Relaxed structures: Cm AlGa3N4(010) [wurtzite (11-20)] on I-4 Cu2ZnSnS4(100)

1 cell of AlGa3N4(010) on 1 of Cu2ZnSnS4(100), with [001] along [010]; the film is strained by +4.8% and −1.5% in the plane and −0.5% along its normal. The learned potential PET-MAD placed the film on the substrate, for up to three pairs of terminations. DFT then relaxed up to 6 Å on each side of the interface, with the rest of the substrate held and the rest of the film rigid, and the same atoms of each slab alone.

The interface (12 Al, 18 Cu, 36 Ga, 48 N, 36 S, 9 Sn and 9 Zn atoms), relaxed in r2SCAN+rVV10:
168
Lattice="5.3958 0 0 0 10.7689 0 0 0 56" pbc="T T F"
S 1.843 4.797 6.817
S 3.369 6.274 6.921
Sn 2.123 8.341 8.032
Zn 5.387 5.524 8.207
Cu 2.264 3.329 8.407
Cu 0.347 10.395 8.797
S 1.499 1.409 9.34
S 4.068 4.079 9.493
S 4.008 9.297 9.505
S 1.252 6.74 9.716
Cu 2.706 5.37 10.81
Zn 2.773 10.751 10.803
Sn 0.036 2.68 10.895
Cu 5.345 8.118 10.958
S 4.066 6.667 12.162
S 1.294 9.521 12.173
S 4.011 1.289 12.288
S 1.458 4.083 12.271
Cu 0 0 13.568
Cu 2.698 2.692 13.568
Zn 0 5.385 13.568
Sn 2.698 8.077 13.568
S 1.393 1.3 14.838
S 3.968 4.085 14.873
S 1.305 6.684 14.995
S 4.125 9.469 14.961
Zn 2.698 0 16.266
Sn 0 2.692 16.266
Cu 2.698 5.385 16.266
Cu 0 8.077 16.266
S 4.091 6.684 17.536
S 1.27 9.469 17.571
S 4.003 1.3 17.693
S 1.428 4.085 17.658
Cu 0 0 18.964
Cu 2.698 2.692 18.964
Zn 0 5.385 18.964
Sn 2.698 8.077 18.964
S 1.393 1.3 20.234
S 3.968 4.085 20.269
S 1.305 6.684 20.391
S 4.125 9.469 20.356
Zn 2.698 0 21.662
Sn 0 2.692 21.662
Cu 2.698 5.385 21.662
Cu 0 8.077 21.662
S 4.091 6.684 22.932
S 1.27 9.469 22.967
S 4.003 1.3 23.089
S 1.428 4.085 23.054
Cu 0 0 24.359
Cu 2.698 2.692 24.359
Zn 0 5.385 24.359
Sn 2.698 8.077 24.359
S 1.413 1.229 25.627
S 3.969 4.04 25.636
S 1.252 6.75 25.767
S 4.094 9.57 25.774
Cu 2.64 5.34 26.947
Sn 5.283 2.518 27.004
Cu 0.154 8.315 27.101
Zn 2.651 0.001 27.186
S 3.961 6.939 27.938
S 1.415 3.862 28.243
S 1.329 9.563 28.652
S 3.885 1.368 28.753
Zn 5.245 5.426 28.918
Cu 0.079 0.099 29.987
Cu 2.404 2.59 30.1
S 1.652 6.257 30.09
Sn 3.064 8.208 30.053
S 4.301 4.575 30.908
Ga 5.218 7.7 31.799
N 5.105 0.547 31.903
N 1.621 3.122 31.855
N 1.556 8.589 31.938
Ga 5.206 2.505 31.956
Al 1.619 5.013 31.958
N 5.155 5.609 32.103
Ga 1.4 10.459 32.094
Ga 2.463 2.404 33.44
Ga 2.481 7.789 33.448
N 4.296 8.517 33.415
Al 4.255 10.495 33.41
N 2.502 0.415 33.472
N 2.4 5.767 33.514
N 4.262 3.079 33.564
Ga 4.202 5.045 33.658
N 5.121 0.339 35.033
N 1.564 3.14 35.046
Ga 5.162 7.81 35.033
Ga 5.175 2.35 35.082
Al 1.542 5.1 35.079
N 5.188 5.806 35.122
N 1.592 8.472 35.053
Ga 1.571 10.458 35.068
N 2.5 0.4 36.621
Ga 2.46 2.408 36.618
N 4.274 3.084 36.641
N 2.428 5.746 36.638
Ga 2.474 7.764 36.627
N 4.271 8.525 36.622
Al 4.268 10.473 36.62
Ga 4.262 5.081 36.663
N 5.126 0.362 38.2
Ga 5.166 2.38 38.201
N 1.571 3.132 38.201
Al 1.574 5.091 38.2
N 5.203 5.778 38.201
Ga 5.162 7.785 38.201
N 1.578 8.476 38.201
Ga 1.575 10.477 38.2
N 2.505 0.394 39.774
Ga 2.464 2.4 39.774
N 4.276 3.091 39.774
Ga 4.273 5.092 39.774
N 2.428 5.747 39.773
Ga 2.469 7.764 39.774
N 4.269 8.517 39.774
Al 4.271 10.475 39.773
N 5.126 0.362 41.347
Ga 5.166 2.38 41.347
N 1.571 3.132 41.347
Al 1.574 5.091 41.347
N 5.203 5.778 41.347
Ga 5.162 7.785 41.347
N 1.578 8.476 41.347
Ga 1.575 10.477 41.347
N 2.505 0.394 42.92
Ga 2.464 2.4 42.921
N 4.276 3.091 42.92
Ga 4.273 5.092 42.92
N 2.428 5.747 42.92
Ga 2.469 7.764 42.92
N 4.269 8.517 42.921
Al 4.271 10.475 42.92
N 5.126 0.362 44.493
Ga 5.166 2.38 44.494
N 1.571 3.132 44.494
Al 1.574 5.091 44.493
N 5.203 5.778 44.493
Ga 5.162 7.785 44.494
N 1.578 8.476 44.493
Ga 1.575 10.477 44.493
Ga 2.47 2.393 46.044
Ga 4.268 5.083 46.04
Ga 2.477 7.764 46.046
Al 4.264 10.474 46.04
N 2.493 0.389 46.066
N 4.287 3.084 46.076
N 2.425 5.742 46.057
N 4.279 8.517 46.067
N 5.133 0.372 47.632
N 5.204 5.781 47.643
Ga 5.193 2.386 47.69
N 1.578 3.148 47.656
Al 1.558 5.105 47.659
Ga 5.18 7.791 47.688
N 1.577 8.48 47.653
Ga 1.557 10.474 47.682
Ga 2.65 2.265 48.992
Ga 4.097 4.941 48.978
Ga 2.672 7.639 48.994
Al 4.081 10.355 48.958
N 2.469 5.813 49.124
N 2.508 0.443 49.181
N 4.285 3.12 49.224
N 4.252 8.579 49.176

The strained slab of Cm AlGa3N4(010) [wurtzite (11-20)] alone (12 Al, 36 Ga and 48 N atoms), relaxed in r2SCAN+rVV10:
96
Lattice="5.3958 0 0 0 10.7689 0 0 0 30.72" pbc="T T F"
N 1.559 3.204 6.742
N 5.214 5.836 6.741
N 1.589 8.514 6.695
N 5.182 0.438 6.795
Ga 5.373 2.267 6.92
Ga 5.351 7.663 6.92
Ga 1.413 10.335 6.934
Al 1.391 4.982 6.956
Ga 2.486 2.42 8.23
Ga 4.261 5.101 8.238
Ga 2.498 7.785 8.227
N 2.514 0.415 8.273
N 4.278 3.11 8.265
N 2.442 5.771 8.29
N 4.277 8.544 8.262
Al 4.266 10.503 8.255
N 1.594 8.48 9.847
N 5.129 0.373 9.868
Ga 5.18 2.392 9.868
N 1.584 3.148 9.855
Al 1.574 5.106 9.88
N 5.197 5.788 9.859
Ga 5.173 7.795 9.87
Ga 1.575 10.48 9.873
N 2.507 0.41 11.429
Ga 2.466 2.415 11.422
N 4.279 3.102 11.428
Ga 4.279 5.097 11.426
N 2.44 5.763 11.435
Ga 2.476 7.779 11.424
N 4.274 8.537 11.427
Al 4.274 10.491 11.429
N 5.131 0.376 12.998
Ga 5.171 2.393 12.999
N 1.576 3.146 12.999
Al 1.578 5.104 12.998
N 5.208 5.792 12.998
Ga 5.166 7.798 12.999
N 1.582 8.489 12.998
Ga 1.58 10.49 12.998
N 2.51 0.407 14.572
Ga 2.469 2.414 14.572
N 4.28 3.104 14.572
Ga 4.278 5.106 14.572
N 2.433 5.76 14.571
Ga 2.473 7.778 14.572
N 4.274 8.53 14.572
Al 4.276 10.489 14.571
N 5.131 0.376 16.145
Ga 5.171 2.393 16.145
N 1.576 3.146 16.145
Al 1.578 5.104 16.144
N 5.208 5.792 16.145
Ga 5.166 7.798 16.145
N 1.582 8.489 16.145
Ga 1.58 10.49 16.145
N 2.51 0.407 17.718
Ga 2.469 2.414 17.718
N 4.28 3.104 17.718
Ga 4.278 5.106 17.718
N 2.433 5.76 17.718
Ga 2.473 7.778 17.718
N 4.274 8.53 17.718
Al 4.276 10.489 17.718
N 5.131 0.376 19.291
Ga 5.171 2.393 19.291
N 1.576 3.146 19.292
Al 1.578 5.104 19.291
N 5.208 5.792 19.291
Ga 5.166 7.798 19.292
N 1.582 8.489 19.291
Ga 1.58 10.49 19.291
Ga 2.475 2.407 20.842
Ga 4.273 5.096 20.838
Ga 2.482 7.777 20.844
Al 4.269 10.487 20.838
N 2.498 0.402 20.864
N 4.292 3.097 20.874
N 2.429 5.756 20.855
N 4.284 8.53 20.865
N 5.138 0.386 22.429
N 5.208 5.795 22.441
Ga 5.198 2.4 22.488
N 1.583 3.161 22.454
Al 1.563 5.118 22.456
Ga 5.184 7.804 22.486
N 1.581 8.493 22.451
Ga 1.562 10.488 22.48
Ga 2.655 2.279 23.789
Ga 4.102 4.954 23.776
Ga 2.677 7.653 23.792
Al 4.086 10.368 23.756
N 2.474 5.826 23.922
N 2.513 0.456 23.979
N 4.29 3.133 24.021
N 4.257 8.592 23.974

The interface (12 Al, 18 Cu, 36 Ga, 48 N, 36 S, 9 Sn and 9 Zn atoms), relaxed in r2SCAN+rVV10:
168
Lattice="5.3958 0 0 0 10.7689 0 0 0 57.6" pbc="T T F"
S 1.429 9.623 7.148
S 3.938 6.584 7.213
Sn 2.661 8.156 8.462
Zn 5.148 5.97 8.912
Cu 0.255 10.191 8.854
Cu 2.686 2.675 9.68
S 1.24 1.166 10.006
S 4.138 4.163 10.058
S 4.058 9.38 10.136
S 1.423 6.748 10.156
Cu 2.729 5.372 11.433
Cu 0.019 8.05 11.417
Zn 2.709 10.719 11.431
Sn 0.029 2.676 11.521
S 4.102 6.687 12.733
S 1.262 9.462 12.771
S 3.975 1.28 12.896
S 1.463 4.11 12.867
Cu 0 0 14.159
Cu 2.698 2.692 14.159
Zn 0 5.385 14.159
Sn 2.698 8.077 14.159
S 1.393 1.3 15.43
S 3.968 4.085 15.464
S 1.305 6.684 15.586
S 4.125 9.469 15.552
Zn 2.698 0 16.857
Sn 0 2.692 16.857
Cu 2.698 5.385 16.857
Cu 0 8.077 16.857
S 4.091 6.684 18.127
S 1.428 4.085 18.25
S 1.27 9.469 18.162
S 4.003 1.3 18.284
Cu 0 0 19.555
Cu 2.698 2.692 19.555
Zn 0 5.385 19.555
Sn 2.698 8.077 19.555
S 1.393 1.3 20.825
S 3.968 4.085 20.86
S 4.125 9.469 20.948
S 1.305 6.684 20.982
Zn 2.698 0 22.253
Sn 0 2.692 22.253
Cu 2.698 5.385 22.253
Cu 0 8.077 22.253
S 4.091 6.684 23.523
S 1.428 4.085 23.646
S 1.27 9.469 23.558
S 4.003 1.3 23.68
Cu 0 0 24.951
Cu 2.698 2.692 24.951
Zn 0 5.385 24.951
Sn 2.698 8.077 24.951
S 1.391 1.31 26.191
S 3.985 4.067 26.279
S 4.125 9.486 26.306
S 1.333 6.641 26.373
Zn 2.772 0.105 27.614
Cu 5.343 7.998 27.592
Sn 0 2.647 27.665
Cu 2.815 5.438 27.694
S 1.362 9.378 28.703
S 3.982 6.872 28.956
S 3.998 1.346 29.112
S 1.537 3.916 29.12
Zn 0.353 5.839 29.63
Cu 5.089 10.213 29.836
Sn 1.648 8.87 31.117
Cu 1.277 3.795 31.297
S 1.877 6.484 31.287
S 3.737 9.931 31.539
N 0.962 4.071 33.146
N 0.98 9.363 33.135
Ga 4.553 8.585 33.241
Al 0.848 5.981 33.256
N 4.601 6.73 33.278
Ga 0.859 0.479 33.403
N 4.642 1.348 33.361
Ga 4.732 3.171 33.41
Ga 1.884 3.287 34.699
N 3.663 3.997 34.741
Ga 3.661 6.003 34.72
Ga 1.895 8.609 34.731
Al 3.683 0.581 34.762
N 1.94 1.28 34.75
N 1.824 6.628 34.768
N 3.667 9.413 34.775
Ga 4.566 3.25 36.341
N 0.97 4.005 36.291
Al 0.956 5.975 36.329
Ga 4.558 8.643 36.334
N 0.978 9.347 36.295
Ga 0.97 0.573 36.35
N 4.53 1.236 36.359
N 4.585 6.65 36.355
Al 3.665 0.573 37.907
N 1.9 1.27 37.897
Ga 1.853 3.278 37.884
N 3.666 3.96 37.894
Ga 3.663 5.959 37.9
N 1.822 6.618 37.9
Ga 1.865 8.633 37.89
N 3.661 9.393 37.9
Ga 0.968 0.577 39.467
N 4.518 1.232 39.467
Ga 4.559 3.249 39.467
N 0.964 4.002 39.467
Al 0.966 5.96 39.467
N 4.595 6.648 39.467
Ga 4.554 8.654 39.467
N 0.97 9.345 39.467
Al 3.664 0.576 41.04
N 1.897 1.263 41.04
Ga 1.856 3.27 41.041
N 3.668 3.96 41.04
Ga 3.666 5.962 41.04
N 1.82 6.616 41.04
Ga 1.861 8.634 41.04
N 3.662 9.386 41.041
Ga 0.968 0.577 42.613
N 4.518 1.232 42.613
Ga 4.559 3.249 42.614
N 0.964 4.002 42.614
Al 0.966 5.96 42.613
N 4.595 6.648 42.613
Ga 4.554 8.654 42.614
N 0.97 9.345 42.613
Al 3.664 0.576 44.186
N 1.897 1.263 44.187
Ga 1.856 3.27 44.187
N 3.668 3.96 44.187
Ga 3.666 5.962 44.186
N 1.82 6.616 44.186
Ga 1.861 8.634 44.187
N 3.662 9.386 44.187
Ga 0.968 0.577 45.76
N 4.518 1.232 45.759
Ga 4.559 3.249 45.76
N 0.964 4.002 45.76
Al 0.966 5.96 45.759
N 4.595 6.648 45.76
Ga 4.554 8.654 45.76
N 0.97 9.345 45.76
Al 3.657 0.574 47.306
N 1.886 1.258 47.333
Ga 1.863 3.263 47.311
N 3.68 3.953 47.342
Ga 3.66 5.952 47.306
N 1.817 6.612 47.323
Ga 1.87 8.633 47.312
N 3.671 9.387 47.334
Ga 0.949 0.575 48.949
N 4.526 1.242 48.898
N 0.97 4.017 48.922
Al 0.951 5.974 48.925
N 4.596 6.651 48.91
N 0.969 9.349 48.919
Ga 4.585 3.256 48.956
Ga 4.572 8.66 48.954
Al 3.473 0.455 50.225
Ga 3.489 5.81 50.245
Ga 2.043 3.135 50.258
Ga 2.065 8.508 50.26
N 1.901 1.312 50.447
N 1.861 6.682 50.39
N 3.645 9.448 50.442
N 3.677 3.989 50.49
